Relaxed surfaces of ZnMg15Ga8P8N32 (P1)

Miller indices refer to the conventional cell with roughly a = 9.7 Å, b = 9.7 Å, c = 9.7 Å, alpha = 117.3°, beta = 102.0°, gamma = 109.5°. A slab's termination, or an adsorbate's site, needn't be the most stable one. Unless it was free, the lattice is the bulk crystal's, which may come from another functional.

A (100) slab (16 Ga, 30 Mg, 64 N, 16 P and 2 Zn atoms), relaxed in r2SCAN with the first 60 atoms held:
128
Lattice="9.7492 0 0 4.4615 8.6695 0 0 0 30.0526" pbc="T T F"
N 9.999 2.458 11.47
N 7.352 6.802 11.475
Mg 11.377 3.969 11.581
Mg 8.738 8.305 11.583
N 3.247 1.452 11.767
N 10.353 5.785 11.774
Mg 5.99 3.651 12.234
N 7.714 1.202 12.288
N 5.075 5.539 12.295
Mg 13.11 7.998 12.259
P 8.795 2.445 12.592
N 7.971 3.862 12.564
P 6.162 6.778 12.617
N 5.34 8.209 12.6
P 3.359 2.107 13.305
N 2.48 3.491 13.346
P 10.472 6.445 13.312
N 9.587 7.826 13.35
N 4.961 2.492 13.62
N 12.074 6.834 13.618
Mg 6.22 0.82 13.673
Mg 3.576 5.156 13.672
N 9.436 2.258 14.138
N 6.811 6.56 14.139
Zn 0.813 0.546 14.336
Mg 7.945 4.828 14.335
N 2.792 1.037 14.433
N 9.911 5.381 14.441
Ga 10.798 3.652 14.599
Ga 8.143 7.977 14.597
Ga 5.245 3.239 15.463
Ga 12.355 7.578 15.454
N 6.757 0.485 15.619
N 4.116 4.823 15.617
Mg 8.145 1.982 15.73
Mg 5.497 6.338 15.718
N 7.116 3.796 15.926
N 4.479 8.157 15.903
Mg 2.732 1.669 16.373
N 1.832 3.561 16.437
Mg 9.856 6.013 16.387
N 8.935 7.893 16.438
P 5.551 0.472 16.746
N 4.72 1.887 16.708
P 2.913 4.807 16.745
N 11.839 6.227 16.705
P 0.133 0.143 17.456
N 8.994 1.52 17.497
P 7.231 4.466 17.461
N 6.346 5.849 17.487
N 1.731 0.525 17.773
Mg 10.086 3.184 17.821
N 8.832 4.857 17.774
Mg 7.441 7.512 17.818
N 6.193 0.278 18.285
N 3.55 4.609 18.284
Mg 4.696 2.864 18.477
Mg 11.8 7.204 18.469
N 6.669 3.41 18.598
N 4.025 7.739 18.571
N 6.152 0.056 7.294
N 3.509 4.393 7.297
Mg 7.387 1.609 7.504
Ga 4.72 3.015 7.504
Mg 4.748 5.942 7.506
Ga 11.827 7.35 7.509
N 6.57 3.457 7.624
N 13.677 7.786 7.632
Mg 2.054 1.285 8.106
Mg 9.161 5.623 8.104
N 4.068 1.454 8.289
N 11.03 3.115 8.263
N 11.174 5.79 8.295
N 8.38 7.45 8.258
P 4.929 0.004 8.418
P 2.287 4.341 8.422
N 8.388 1.145 9.174
P 6.651 4.107 9.167
N 5.745 5.481 9.178
P 13.758 8.441 9.174
N 1.13 0.134 9.514
Mg 9.495 2.802 9.506
N 8.235 4.469 9.507
Mg 6.851 7.139 9.509
N 2.96 4.295 10.003
N 10.064 8.624 9.999
Mg 4.042 2.46 10.173
Mg 11.155 6.794 10.184
N 6.03 3.033 10.269
N 13.141 7.376 10.285
Ga 6.945 1.301 10.455
Ga 4.304 5.642 10.462
Ga 1.386 0.888 11.34
Ga 8.489 5.228 11.331
Ga 7.545 1.68 18.734
Ga 4.902 6.006 18.724
Ga 1.989 1.26 19.604
Ga 9.101 5.588 19.591
N 10.616 2.864 19.783
N 7.979 7.194 19.781
Mg 4.935 0.037 19.882
Mg 2.294 4.363 19.888
N 3.796 1.835 20.061
N 10.908 6.172 20.051
N 5.695 5.892 20.55
Mg 13.7 8.34 20.549
N 8.334 1.558 20.556
Mg 6.607 4.015 20.577
P 9.394 2.788 20.903
N 8.589 4.237 20.894
P 6.738 7.135 20.875
N 5.933 8.565 20.883
P 4.06 2.457 21.643
P 11.179 6.792 21.627
N 5.608 2.794 21.796
N 3.16 3.882 21.777
N 12.73 7.106 21.795
N 10.29 8.224 21.764
Mg 6.889 1.281 21.97
Mg 4.254 5.579 21.965
N 10.02 2.539 22.423
Zn 8.665 5.484 22.415
N 7.361 6.927 22.429
Mg 1.526 0.979 22.566
Ga 11.215 4.005 22.564
Ga 8.61 8.367 22.562
N 3.464 1.393 22.772
N 10.566 5.726 22.759

A (100) slab (16 Ga, 30 Mg, 64 N, 16 P and 2 Zn atoms), relaxed in r2SCAN with the first 60 atoms held:
128
Lattice="9.7492 0 0 4.4615 8.6695 0 0 0 30.0416" pbc="T T F"
N 6.142 0.11 11.458
N 3.495 4.442 11.46
Mg 7.523 1.625 11.559
Mg 4.883 5.938 11.571
N 6.504 3.444 11.745
N 13.603 7.752 11.768
Mg 2.133 1.3 12.229
Mg 9.219 5.625 12.214
N 10.961 3.18 12.28
N 8.319 7.517 12.279
N 4.116 1.514 12.546
N 11.207 5.844 12.549
P 4.938 0.093 12.586
P 2.289 4.428 12.587
N 8.372 1.136 13.329
P 6.62 4.099 13.297
N 5.732 5.476 13.339
P 13.718 8.422 13.302
N 1.109 0.144 13.615
N 8.218 4.481 13.615
Mg 9.466 2.799 13.66
Mg 6.824 7.14 13.663
N 2.931 4.234 14.127
N 10.037 8.565 14.125
Mg 4.076 2.491 14.311
Mg 11.183 6.821 14.318
N 6.051 3.025 14.412
N 13.156 7.366 14.439
Ga 6.936 1.292 14.578
Ga 4.292 5.635 14.588
Ga 1.383 0.88 15.461
Ga 8.488 5.221 15.454
N 9.999 2.458 15.605
N 7.352 6.802 15.61
Mg 11.377 3.969 15.716
Mg 8.738 8.305 15.719
N 3.247 1.452 15.903
N 10.353 5.785 15.909
N 7.714 1.202 16.424
Mg 5.99 3.651 16.369
N 5.075 5.539 16.43
Mg 13.11 7.998 16.394
P 8.795 2.445 16.727
N 7.971 3.862 16.699
N 5.34 8.209 16.735
P 6.162 6.778 16.752
P 3.359 2.107 17.44
P 10.472 6.445 17.448
N 2.48 3.491 17.482
N 9.587 7.826 17.485
Mg 6.22 0.82 17.808
N 4.961 2.492 17.755
Mg 3.576 5.156 17.808
N 12.074 6.834 17.754
N 9.436 2.258 18.273
N 6.811 6.56 18.274
Zn 0.813 0.546 18.471
Mg 7.945 4.828 18.47
N 2.792 1.037 18.569
N 9.911 5.381 18.576
N 9.378 2.039 7.293
N 6.74 6.354 7.282
Ga 0.843 0.663 7.499
Mg 10.621 3.585 7.495
Ga 7.947 4.982 7.546
Mg 7.973 7.91 7.49
N 2.695 1.088 7.617
N 9.796 5.425 7.622
Mg 5.307 3.282 8.137
Mg 12.398 7.589 8.099
N 4.499 5.099 8.243
N 7.165 0.749 8.265
N 7.31 3.425 8.349
N 4.662 7.765 8.283
P 8.176 1.969 8.442
P 5.515 6.314 8.396
P 2.782 1.745 9.156
N 1.875 3.119 9.165
P 9.883 6.08 9.157
N 8.977 7.453 9.165
Mg 5.625 0.443 9.496
N 4.365 2.107 9.494
Mg 2.977 4.777 9.499
N 11.464 6.436 9.502
N 8.874 1.894 9.998
N 6.195 6.276 9.987
Mg 0.191 0.081 10.174
Zn 7.266 4.501 10.194
N 2.168 0.675 10.265
N 9.261 4.999 10.265
Ga 10.18 3.267 10.449
Ga 7.545 7.62 10.449
Ga 4.631 2.872 11.308
Ga 11.735 7.205 11.32
Ga 10.789 3.653 18.72
Ga 8.134 7.978 18.719
Ga 5.234 3.232 19.589
Ga 12.347 7.573 19.581
N 6.759 0.505 19.775
N 4.119 4.845 19.772
Mg 8.191 1.994 19.871
Mg 5.538 6.362 19.857
N 7.051 3.797 20.048
N 4.419 8.168 20.03
Mg 2.715 1.642 20.527
N 1.832 3.537 20.538
Mg 9.841 5.989 20.538
N 8.934 7.869 20.54
P 5.517 0.444 20.875
N 4.704 1.876 20.863
P 2.88 4.78 20.874
N 11.825 6.217 20.862
P 0.219 0.11 21.63
P 7.313 4.43 21.622
N 6.421 5.862 21.744
N 1.766 0.438 21.812
N 9.068 1.533 21.76
N 8.863 4.769 21.786
Mg 10.137 3.246 21.948
Mg 7.493 7.574 21.95
N 6.136 0.222 22.419
N 3.494 4.553 22.417
Ga 7.375 1.665 22.539
Mg 4.755 2.973 22.537
Ga 4.735 5.992 22.527
Mg 11.865 7.317 22.533
N 6.702 3.371 22.749
N 4.061 7.699 22.725

A (01-1) slab (16 Ga, 30 Mg, 64 N, 16 P and 2 Zn atoms), relaxed in r2SCAN with the first 60 atoms held:
128
Lattice="9.7509 0 0 4.4646 8.6703 0 0 0 30.053" pbc="T T F"
N 8.066 1.28 11.464
N 5.421 5.615 11.459
Mg 6.096 0.74 11.578
Mg 3.451 5.076 11.577
N 4.951 2.482 11.776
N 12.057 6.819 11.765
Mg 1.726 1.054 12.229
Mg 8.842 5.389 12.231
N 10.229 2.736 12.283
N 7.587 7.067 12.284
N 5.099 8.058 12.549
P 8.627 2.344 12.594
N 7.742 3.726 12.564
P 5.984 6.676 12.589
P 4.303 2.68 13.31
N 3.483 4.099 13.344
P 11.419 7.018 13.304
N 10.594 8.436 13.343
N 3.224 1.434 13.612
N 10.338 5.772 13.613
Mg 11.253 3.889 13.667
Mg 8.613 8.225 13.663
N 8.511 1.682 14.131
N 5.867 6.018 14.128
Mg 6.881 4.195 14.339
Mg 14.003 8.537 14.319
N 5.508 2.689 14.447
N 12.623 7.03 14.43
Ga 6.646 1.112 14.601
Ga 4.004 5.451 14.587
Ga 2.457 1.531 15.455
Ga 9.556 5.868 15.452
N 11.311 3.254 15.613
N 8.667 7.6 15.611
Mg 9.34 2.718 15.72
Mg 6.697 7.059 15.716
N 1.093 0.132 15.91
N 8.201 4.467 15.905
N 6.386 0.349 16.429
Zn 4.962 3.073 16.375
N 3.722 4.716 16.428
Mg 12.099 7.356 16.38
N 3.915 1.389 16.691
P 11.868 4.314 16.742
N 10.993 5.701 16.705
P 9.25 8.657 16.736
P 0.45 0.325 17.448
P 7.552 4.663 17.435
N 9.367 1.739 17.485
N 6.731 6.082 17.48
N 6.458 3.412 17.738
Mg 7.379 1.534 17.799
Mg 4.756 5.857 17.808
N 13.594 7.743 17.759
N 2.001 3.661 18.279
N 9.116 7.999 18.275
Mg 3.049 1.857 18.454
Mg 10.136 6.175 18.47
N 1.658 0.349 18.572
N 8.745 4.665 18.573
N 2.214 3.614 7.296
N 9.332 7.929 7.295
Ga 2.89 1.907 7.495
Mg 10.021 3.203 7.481
Ga 10.025 6.23 7.492
Mg 7.38 7.543 7.483
N 1.67 0.461 7.612
N 8.778 4.792 7.618
Mg 5.672 3.433 8.097
N 6.995 0.708 8.262
N 4.565 1.749 8.297
N 4.398 4.931 8.285
N 11.713 6.11 8.295
Zn 12.628 7.854 8.306
P 5.443 0.322 8.422
P 2.846 4.655 8.424
P 1.034 0.681 9.138
N 9.975 2.111 9.158
P 8.145 5.016 9.155
N 7.33 6.446 9.16
Mg 8.005 1.901 9.507
N 7.107 3.769 9.498
Mg 5.344 6.213 9.476
N 4.447 8.096 9.486
N 2.546 4.044 10.004
N 9.661 8.369 9.999
Mg 3.683 2.243 10.177
Mg 10.793 6.56 10.183
N 2.254 0.729 10.263
N 9.374 5.074 10.266
Ga 10.49 3.463 10.447
Ga 7.842 7.795 10.447
Ga 6.302 3.89 11.319
Ga 13.407 8.22 11.323
Ga 9.888 3.096 18.72
Ga 7.251 7.442 18.717
Ga 5.696 3.511 19.584
Ga 12.812 7.85 19.587
N 7.429 0.911 19.771
N 4.787 5.245 19.776
Mg 5.443 0.332 19.873
Mg 2.799 4.669 19.873
N 11.467 6.504 20.047
N 4.357 2.165 20.051
Mg 1.149 0.681 20.538
N 9.633 2.343 20.543
Mg 8.248 5.012 20.54
N 6.992 6.68 20.54
P 8.048 1.981 20.877
N 7.14 3.355 20.865
P 5.408 6.318 20.878
N 4.503 7.693 20.87
P 3.684 2.214 21.632
P 10.793 6.55 21.627
N 2.675 0.99 21.794
N 2.823 3.664 21.76
N 9.785 5.324 21.783
N 9.929 7.998 21.759
Mg 10.56 3.494 21.947
Mg 7.916 7.831 21.947
N 7.966 1.33 22.42
N 5.327 5.666 22.421
Ga 6.117 0.889 22.544
Mg 6.143 3.817 22.539
Ga 3.477 5.225 22.543
Mg 13.253 8.154 22.54
N 4.907 2.266 22.755
N 12.016 6.602 22.752

A (11-1) slab (16 Ga, 30 Mg, 64 N, 16 P and 2 Zn atoms), relaxed in r2SCAN with the first 64 atoms held:
128
Lattice="10.1548 0 0 -0.0022 12.2742 0 0 0 23.6679" pbc="T T F"
N 5.648 0.004 9.633
N 5.646 6.131 9.619
N 0.563 6.151 9.638
N 0.569 12.26 9.639
Ga 7.585 0.005 9.847
Ga 2.503 6.144 9.846
Ga 7.587 6.134 9.841
N 0.849 3.063 9.904
N 5.929 3.072 9.892
P 7.57 3.071 9.947
N 0.85 9.242 9.918
N 5.932 9.206 9.903
P 7.571 9.199 9.947
Ga 2.508 12.267 9.855
P 2.49 3.068 9.951
P 2.5 9.222 9.96
N 2.995 1.703 10.785
N 8.071 1.705 10.782
N 2.99 4.438 10.783
N 8.071 4.436 10.784
N 2.992 7.845 10.786
N 8.069 7.837 10.784
N 3.025 10.576 10.784
N 8.064 10.576 10.783
Mg 0 1.502 10.881
Mg 5.079 1.527 10.877
Mg 0.002 4.618 10.878
Mg 5.075 4.614 10.872
Mg 0 7.686 10.883
Mg 5.08 7.655 10.877
Mg 5.094 10.757 10.884
Zn 10.112 10.761 10.881
Mg 2.542 1.549 12.798
Mg 7.614 1.554 12.798
Mg 2.538 4.59 12.8
Mg 7.616 4.595 12.799
Mg 2.539 7.685 12.801
Mg 7.617 7.685 12.802
Mg 2.529 10.73 12.784
Mg 7.628 10.732 12.798
N 0.455 1.379 12.893
N 5.533 1.376 12.897
N 0.454 4.774 12.895
N 5.53 4.769 12.889
N 0.454 7.506 12.892
N 5.534 7.499 12.9
N 0.447 10.913 12.869
N 5.542 10.914 12.899
P 5.033 0.006 13.728
P 10.105 0.012 13.715
P 5.028 6.13 13.728
P 10.107 6.141 13.728
N 8.466 0.009 13.774
Ga 5.048 3.078 13.84
Ga 10.119 3.076 13.833
N 3.39 6.136 13.778
N 8.467 6.14 13.78
Ga 5.044 9.21 13.832
Ga 10.12 9.208 13.821
N 3.389 12.273 13.771
N 3.11 3.068 14.045
N 8.178 3.073 14.047
N 3.104 9.212 14.04
N 8.182 9.209 14.044
N 5.529 4.758 7.25
N 0.466 1.374 7.279
N 5.531 1.379 7.259
Mg 2.466 1.516 7.333
Mg 7.533 1.515 7.332
Mg 2.463 4.622 7.327
Mg 7.532 4.621 7.326
N 0.462 4.76 7.268
N 0.459 7.524 7.27
N 5.532 7.521 7.258
Mg 2.46 7.658 7.328
Mg 7.536 7.654 7.326
Mg 2.455 10.759 7.332
Mg 7.536 10.755 7.332
N 0.452 10.89 7.26
N 5.534 10.894 7.265
P 5.061 6.138 8.046
P 5.063 0 8.056
Ga 5.065 3.07 8.148
N 3.4 6.14 8.14
N 8.48 6.137 8.137
P 10.142 6.141 8.056
N 3.401 12.272 8.146
N 8.478 12.273 8.143
P 10.137 12.266 8.055
Ga 10.145 3.069 8.157
Ga 5.063 9.207 8.155
Ga 10.145 9.212 8.164
N 3.115 3.071 8.407
N 8.193 3.07 8.403
N 3.11 9.208 8.41
N 8.195 9.203 8.407
N 5.647 0.022 15.278
N 0.578 6.146 15.271
N 5.662 6.127 15.273
N 0.578 12.271 15.256
Ga 7.596 0.008 15.521
N 0.866 3.06 15.536
Ga 7.615 6.123 15.541
Ga 2.519 6.163 15.52
N 0.864 9.21 15.528
N 5.932 9.193 15.541
Ga 2.534 12.272 15.519
P 2.521 3.048 15.616
N 5.944 3.113 15.554
P 7.619 3.095 15.636
P 2.528 9.211 15.62
P 7.595 9.205 15.623
Zn 4.87 4.584 16.201
Mg 10.062 1.546 16.339
Mg 10.069 7.698 16.346
Mg 5.002 10.725 16.348
Mg 10.066 10.723 16.336
Mg 5.018 1.59 16.385
N 3.006 1.685 16.409
N 8.061 1.696 16.415
N 2.962 4.456 16.412
N 8.133 4.452 16.409
Mg 10.121 4.591 16.366
Mg 5.011 7.659 16.385
N 3.004 7.833 16.411
N 8.069 7.827 16.416
N 2.999 10.589 16.412
N 8.063 10.591 16.41
